Relaxed structures from a DFT study of interstitial C in SiC (F-43m); 3C polytype

They can include metastable forms, forms that only their symmetry keeps from distorting, and reference structures, such as a clean host or a free molecule. Many lattices were held, and may come from another functional. Learned potentials proposed many of the starting structures, and made any amorphous part.

A supercell with the defect (109 C and 108 Si atoms, charge +1, net moment 1 μB), relaxed in HSE06:
217
Lattice="0 13.0701 0 -13.0701 0 0 0 0 13.0701" pbc="T T T"
Si -0.01 8.718 0.01
Si -2.168 10.887 0.01
C -11.969 1.104 1.082
C -7.623 1.091 1.082
C -3.277 1.107 1.079
C -9.794 3.266 1.081
C -5.454 3.269 1.081
C -1.089 3.268 1.084
C -11.971 5.428 1.079
C -7.625 5.444 1.082
C -3.279 5.432 1.082
C -9.798 7.623 1.085
C -5.455 7.615 1.086
C -1.09 7.568 1.059
C -11.986 9.817 1.118
C -7.624 9.803 1.087
C -3.261 9.788 1.118
C -9.793 11.99 1.086
C -5.45 11.982 1.085
C -1.088 12.036 1.059
Si -2.332 8.488 2.099
Si -12.916 11.116 2.099
Si -6.541 0.007 2.175
Si -2.194 0.039 2.171
Si -10.834 0.058 2.171
Si -13.065 2.186 2.174
Si -8.699 2.19 2.174
Si -4.369 2.19 2.173
Si -10.879 4.345 2.173
Si -6.549 4.345 2.174
Si -2.184 4.349 2.174
Si -13.055 6.495 2.171
Si -8.707 6.528 2.175
Si -4.414 6.477 2.171
Si -10.87 8.706 2.185
Si -6.541 8.71 2.176
Si -8.706 10.896 2.175
Si -4.378 10.9 2.185
C -9.772 1.12 3.272
C -5.476 1.121 3.262
C -1.089 1.098 3.267
C -11.975 3.268 3.267
C -7.624 3.268 3.267
C -3.273 3.268 3.267
C -9.772 5.415 3.263
C -5.476 5.415 3.272
C -1.089 5.437 3.267
C -11.891 7.529 3.253
C -3.356 7.53 3.282
C -7.624 7.621 3.268
C -1.087 9.148 3.266
C -9.794 9.803 3.267
C -5.454 9.803 3.267
C -1.09 10.457 3.268
C -7.624 11.984 3.267
C -11.892 12.075 3.282
C -3.357 12.076 3.253
Si -4.378 8.706 4.35
Si -10.87 10.899 4.349
Si -13.055 0.04 4.364
Si -8.708 0.007 4.36
Si -4.415 0.059 4.364
Si -10.879 2.19 4.361
Si -6.55 2.191 4.361
Si -2.184 2.186 4.361
Si -13.065 4.349 4.361
Si -8.698 4.345 4.361
Si -4.369 4.345 4.362
Si -10.833 6.477 4.364
Si -6.541 6.529 4.36
Si -2.194 6.496 4.364
Si -12.915 8.489 4.436
Si -8.706 8.709 4.36
Si -6.541 10.895 4.359
Si -2.333 11.118 4.436
C -9.792 7.615 5.448
C -5.45 7.623 5.45
C -11.986 9.788 5.417
C -7.624 9.803 5.448
C -3.262 9.818 5.417
C -9.798 11.982 5.45
C -5.456 11.99 5.449
C -11.971 1.107 5.456
C -7.625 1.092 5.453
C -3.279 1.104 5.453
C -9.794 3.269 5.454
C -5.454 3.266 5.454
C -1.089 3.267 5.45
C -11.969 5.431 5.453
C -7.623 5.444 5.453
C -3.277 5.429 5.456
C -1.088 7.569 5.475
C -1.09 12.037 5.476
Si -10.889 0.002 6.537
Si -6.542 0.004 6.545
Si -13.066 2.188 6.545
Si -8.712 2.178 6.542
Si -4.366 2.186 6.546
Si -10.882 4.349 6.547
Si -2.182 4.347 6.545
Si -6.536 4.358 6.542
Si -8.706 6.531 6.544
Si -4.36 6.533 6.537
Si -10.878 8.706 6.54
Si -6.538 8.712 6.539
Si -2.168 8.719 6.525
Si -8.711 10.893 6.538
Si -4.37 10.9 6.54
Si -0.01 10.888 6.525
Si -2.188 0.039 6.566
Si -13.06 6.496 6.567
C -9.802 1.087 7.628
C -5.448 1.089 7.63
C -1.088 1.105 7.639
C -11.977 3.269 7.634
C -7.624 3.268 7.629
C -3.272 3.266 7.634
C -9.8 5.447 7.63
C -5.446 5.448 7.628
C -1.091 5.43 7.639
C -11.979 7.622 7.624
C -7.624 7.626 7.629
C -3.264 7.631 7.612
C -9.803 9.802 7.623
C -5.445 9.803 7.623
C -1.089 9.803 7.617
C -11.985 11.975 7.612
C -7.625 11.979 7.629
C -3.269 11.984 7.624
Si -8.714 -0.001 8.716
Si -4.361 0 8.719
Si -10.888 2.177 8.716
Si -6.537 2.179 8.717
Si -2.181 2.183 8.724
Si -13.067 4.352 8.724
Si -8.712 4.356 8.717
Si -4.36 4.359 8.716
Si -10.887 6.535 8.718
Si -6.535 6.536 8.715
Si -2.179 6.537 8.712
Si -8.714 8.713 8.716
Si -4.353 8.715 8.711
Si 0 8.713 8.713
Si -10.895 10.891 8.71
Si -6.535 10.892 8.716
Si -2.178 10.893 8.712
Si 0 13.068 8.712
C -11.979 1.085 9.799
C -7.624 1.088 9.803
C -3.269 1.085 9.806
C -9.801 3.268 9.802
C -5.447 3.268 9.802
C -1.089 3.268 9.802
C -11.979 5.45 9.806
C -7.624 5.448 9.802
C -3.269 5.45 9.799
C -9.805 7.627 9.806
C -5.443 7.628 9.799
C -1.089 7.626 9.803
C -11.983 9.803 9.802
C -7.624 9.803 9.803
C -3.265 9.803 9.802
C -9.805 11.978 9.799
C -5.443 11.978 9.806
C -1.089 11.979 9.802
Si -10.887 0.001 10.886
Si -6.535 -0.001 10.89
Si -13.067 2.183 10.881
Si -8.712 2.179 10.888
Si -4.36 2.177 10.889
Si -10.888 4.358 10.888
Si -6.537 4.356 10.888
Si -2.181 4.352 10.881
Si -8.714 6.536 10.889
Si -4.361 6.535 10.886
Si 0 6.537 10.893
Si -10.895 8.714 10.894
Si -6.534 8.713 10.889
Si -2.178 8.712 10.893
Si -8.714 10.892 10.889
Si -4.353 10.891 10.894
Si 0 10.892 10.892
Si -2.179 13.068 10.892
C -9.8 1.089 11.975
C -5.446 1.088 11.977
C -1.091 1.105 11.966
C -11.976 3.266 11.971
C -7.624 3.267 11.976
C -3.272 3.269 11.971
C -9.802 5.448 11.977
C -5.448 5.446 11.975
C -1.088 5.43 11.966
C -11.985 7.631 11.993
C -7.625 7.626 11.976
C -3.269 7.622 11.981
C -9.804 9.803 11.982
C -5.445 9.803 11.982
C -1.089 9.802 11.988
C -11.979 11.983 11.98
C -7.624 11.979 11.976
C -3.264 11.974 11.993
Si -13.06 0.039 13.038
Si -2.188 6.496 13.038
Si -8.706 0.004 13.061
Si -4.36 0.002 13.068
Si -10.882 2.186 13.058
Si -6.536 2.177 13.063
Si -2.182 2.188 13.06
Si -13.066 4.347 13.059
Si -4.366 4.349 13.059
Si -8.712 4.357 13.062
Si -10.889 6.533 13.068
Si -6.542 6.531 13.06
Si -8.711 8.712 13.066
Si -4.369 8.706 13.065
Si -10.879 10.899 13.065
Si -6.538 10.893 13.066
